Relaxed structures: I4/mmm WSi2(110) on I4/mmm BaO2(001)

5 cells of WSi2(110) on 6 of BaO2(001), with [001] along [100]; the film is strained by +0.4% and −2.8% in the plane and +0.8% along its normal. The learned potential PET-MAD placed the film on the substrate, for up to three pairs of terminations. DFT then relaxed up to 6 Å on each side of the interface, with the rest of the substrate held and the rest of the film rigid, and the same atoms of each slab alone.

The interface (36 Ba, 72 O, 60 Si and 30 W atoms), relaxed in r2SCAN+rVV10:
198
Lattice="-7.5807 0 0 -3.7904 -11.3711 0 0 0 46.08" pbc="T T F"
O -7.585 -7.59 6.666
O -3.794 -7.59 6.666
O -7.585 -3.799 6.666
O -3.794 -3.799 6.666
O -3.794 -0.009 6.666
O -0.004 -0.009 6.666
Ba -9.481 -9.49 7.424
Ba -5.691 -9.49 7.424
Ba -5.691 -5.699 7.424
Ba -1.901 -5.699 7.424
Ba -5.691 -1.909 7.424
Ba -1.901 -1.909 7.424
O -7.587 -7.588 8.16
O -3.797 -7.588 8.16
O -7.587 -3.798 8.16
O -3.797 -3.798 8.16
O -3.797 -0.007 8.16
O -0.006 -0.007 8.16
O -9.479 -9.475 10.063
O -5.688 -9.475 10.063
O -5.688 -5.684 10.063
O -1.898 -5.684 10.063
O -5.688 -1.894 10.063
O -1.898 -1.894 10.063
Ba -7.584 -7.587 10.804
Ba -3.794 -7.587 10.804
Ba -7.584 -3.797 10.804
Ba -3.794 -3.797 10.804
Ba -3.794 -0.006 10.804
Ba -0.003 -0.006 10.804
O -9.476 -9.476 11.541
O -5.686 -9.476 11.541
O -5.686 -5.686 11.541
O -1.895 -5.686 11.541
O -5.685 -1.895 11.541
O -1.895 -1.895 11.541
O -7.581 -7.581 13.458
O -3.79 -7.581 13.458
O -7.581 -3.79 13.458
O -3.79 -3.79 13.458
O -3.79 0 13.458
O 0 0 13.458
Ba -9.476 -9.476 14.203
Ba -5.686 -9.476 14.203
Ba -5.686 -5.686 14.203
Ba -1.895 -5.686 14.203
Ba -5.685 -1.895 14.203
Ba -1.895 -1.895 14.203
O -7.581 -7.581 14.948
O -3.79 -7.581 14.948
O -7.581 -3.79 14.948
O -3.79 -3.79 14.948
O -3.79 0 14.948
O 0 0 14.948
O -9.476 -9.476 16.864
O -5.686 -9.476 16.864
O -5.686 -5.686 16.864
O -1.895 -5.686 16.864
O -5.685 -1.895 16.864
O -1.895 -1.895 16.864
Ba -7.581 -7.581 17.609
Ba -3.79 -7.581 17.609
Ba -7.581 -3.79 17.609
Ba -3.79 -3.79 17.609
Ba -3.79 0 17.609
Ba 0 0 17.609
O -9.476 -9.476 18.354
O -5.686 -9.476 18.354
O -5.686 -5.686 18.354
O -1.895 -5.686 18.354
O -5.685 -1.895 18.354
O -1.895 -1.895 18.354
O -7.581 -7.581 20.271
O -3.79 -7.581 20.271
O -7.581 -3.79 20.271
O -3.79 -3.79 20.271
O -3.79 0 20.271
O 0 0 20.271
Ba -5.686 -9.51 20.861
Ba -5.686 -5.673 20.851
Ba -5.685 -1.869 20.984
Ba -9.462 -9.478 21.127
Ba -9.467 -5.689 21.107
Ba -1.884 -1.893 21.137
O -7.53 -11.33 21.749
O -3.829 -11.31 21.75
O -7.439 -7.573 21.749
O -3.922 -7.578 21.742
O -7.495 -3.845 21.744
O -3.869 -3.846 21.738
O -5.686 -1.915 23.616
O -9.439 -9.498 23.698
O -9.467 -5.727 23.741
O -1.863 -1.811 23.731
Ba -3.62 -7.614 24.265
Ba -7.637 -3.753 24.317
Ba -3.682 -3.71 24.255
Ba -7.684 -7.532 24.351
Ba -7.534 -0.063 24.372
Ba -3.867 -0.023 24.373
O -5.704 -9.406 24.9
O -5.52 -5.73 24.874
O -5.667 -1.974 25.109
O -5.697 -10.469 25.941
O -6.423 -5.602 26.05
O -9.527 -7.995 26.197
O -1.947 -3.502 26.155
O -9.646 -10.821 26.913
W -2.054 -3.455 27.924
W -9.636 -7.893 27.971
Si -10.898 -10.3 28.108
Si -8.372 -10.32 28.095
W -5.847 -10.231 28.077
Si -4.64 -7.966 28.122
W -5.884 -5.711 28.078
Si -3.316 -5.697 28.148
Si -4.65 -3.419 28.147
Si -3.295 -1.159 28.104
Si -0.831 -1.145 28.122
Si -7.069 -7.995 28.174
Si -8.429 -5.691 28.191
Si -7.067 -3.415 28.198
W -5.856 -1.235 28.257
W -9.647 -10.243 30.339
Si -7.107 -10.275 30.376
Si -4.608 -10.272 30.378
Si -8.392 -7.991 30.41
W -5.85 -7.995 30.396
Si -3.318 -7.99 30.404
Si -7.097 -5.729 30.387
Si -4.603 -5.726 30.392
W -2.067 -5.717 30.43
Si -8.395 -3.451 30.427
W -5.851 -3.501 30.436
Si -3.317 -3.45 30.419
Si -7.106 -1.196 30.402
Si -4.606 -1.194 30.398
W -2.066 -1.178 30.398
Si -10.898 -10.27 32.689
Si -8.391 -10.27 32.688
W -5.855 -10.275 32.653
W -9.645 -8.005 32.669
Si -7.11 -8 32.699
Si -4.597 -8 32.704
Si -8.384 -5.726 32.705
W -5.854 -5.737 32.683
Si -3.324 -5.725 32.709
Si -7.108 -3.458 32.708
Si -4.598 -3.455 32.71
W -2.064 -3.448 32.682
W -5.854 -1.168 32.662
Si -3.322 -1.178 32.702
Si -0.806 -1.179 32.702
W -9.644 -10.275 34.965
Si -7.111 -10.275 34.966
Si -4.597 -10.275 34.965
Si -8.387 -8.001 34.965
W -5.854 -8.001 34.965
Si -3.32 -8.001 34.966
Si -7.111 -5.727 34.966
Si -4.597 -5.727 34.965
W -2.064 -5.726 34.965
Si -8.387 -3.453 34.965
W -5.854 -3.452 34.965
Si -3.32 -3.453 34.966
Si -7.111 -1.179 34.966
Si -4.597 -1.179 34.965
W -2.064 -1.178 34.965
W -5.855 -10.272 37.182
W -9.646 -7.998 37.182
W -5.855 -5.724 37.182
W -2.065 -3.45 37.182
W -5.855 -1.175 37.182
Si -10.911 -10.273 37.257
Si -8.38 -10.273 37.256
Si -7.12 -7.998 37.257
Si -4.59 -7.999 37.256
Si -8.38 -5.725 37.256
Si -3.33 -5.724 37.257
Si -4.59 -3.451 37.256
Si -7.12 -3.45 37.257
Si -3.33 -1.176 37.257
Si -0.799 -1.177 37.256
W -9.645 -10.274 39.399
W -5.854 -8 39.399
W -2.064 -5.726 39.399
W -5.854 -3.451 39.399
W -2.064 -1.177 39.399
Si -7.081 -10.272 39.569
Si -4.633 -10.275 39.564
Si -8.423 -8.001 39.564
Si -3.29 -7.998 39.569
Si -7.081 -5.723 39.569
Si -4.633 -5.726 39.564
Si -8.423 -3.452 39.564
Si -3.29 -3.449 39.569
Si -7.081 -1.175 39.569
Si -4.633 -1.178 39.564

The strained slab of I4/mmm WSi2(110) alone (60 Si and 30 W atoms), relaxed in r2SCAN+rVV10:
90
Lattice="-7.5807 0 0 -3.7904 -11.3711 0 0 0 25.6" pbc="T T F"
Si -10.822 -10.274 7.056
Si -8.38 -10.298 7.056
Si -7.031 -7.999 7.056
Si -4.589 -8.024 7.056
Si -8.38 -5.75 7.056
Si -3.241 -5.725 7.056
Si -7.031 -3.451 7.056
Si -4.589 -3.476 7.056
Si -3.241 -1.177 7.056
Si -0.799 -1.202 7.056
W -5.81 -10.286 7.194
W -9.601 -8.012 7.194
W -5.81 -5.738 7.194
W -2.02 -3.463 7.194
W -5.81 -1.189 7.194
W -9.6 -10.286 9.399
Si -7.067 -10.287 9.351
Si -4.552 -10.286 9.35
Si -8.343 -8.011 9.35
W -5.81 -8.012 9.399
Si -3.277 -8.012 9.351
Si -7.067 -5.738 9.351
Si -4.552 -5.737 9.35
W -2.019 -5.738 9.399
Si -8.343 -3.463 9.35
W -5.81 -3.463 9.399
Si -3.277 -3.464 9.351
Si -7.067 -1.19 9.351
Si -4.552 -1.189 9.35
W -2.019 -1.189 9.399
Si -10.862 -10.286 11.649
Si -8.336 -10.286 11.649
Si -7.072 -8.012 11.649
Si -4.546 -8.012 11.649
Si -8.336 -5.738 11.649
Si -3.282 -5.738 11.649
Si -7.072 -3.464 11.649
Si -4.546 -3.463 11.649
Si -3.282 -1.19 11.649
Si -0.756 -1.189 11.649
W -5.809 -10.286 11.653
W -9.599 -8.012 11.653
W -5.809 -5.738 11.653
W -2.018 -3.464 11.653
W -5.809 -1.189 11.653
W -9.598 -10.287 13.929
Si -7.065 -10.287 13.93
Si -4.551 -10.287 13.929
Si -8.342 -8.013 13.929
W -5.808 -8.012 13.929
Si -3.274 -8.013 13.93
Si -7.065 -5.739 13.93
Si -4.551 -5.739 13.929
W -2.018 -5.738 13.929
Si -8.342 -3.465 13.929
W -5.808 -3.464 13.929
Si -3.274 -3.465 13.93
Si -7.065 -1.19 13.93
Si -4.551 -1.19 13.929
W -2.018 -1.19 13.929
W -5.809 -10.284 16.146
W -9.6 -8.01 16.146
W -5.809 -5.736 16.146
W -2.019 -3.461 16.146
W -5.809 -1.187 16.146
Si -10.865 -10.284 16.221
Si -8.334 -10.285 16.22
Si -7.074 -8.01 16.221
Si -4.544 -8.011 16.22
Si -8.334 -5.737 16.22
Si -3.284 -5.736 16.221
Si -7.074 -3.462 16.221
Si -4.544 -3.462 16.22
Si -3.284 -1.187 16.221
Si -0.753 -1.188 16.22
W -9.599 -10.286 18.363
W -5.809 -8.011 18.363
W -2.018 -5.737 18.363
W -5.809 -3.463 18.363
W -2.018 -1.189 18.363
Si -7.035 -10.284 18.533
Si -4.587 -10.287 18.528
Si -8.377 -8.012 18.528
Si -3.244 -8.009 18.533
Si -7.035 -5.735 18.533
Si -4.587 -5.738 18.528
Si -8.377 -3.464 18.528
Si -3.244 -3.461 18.533
Si -7.035 -1.187 18.533
Si -4.587 -1.19 18.528
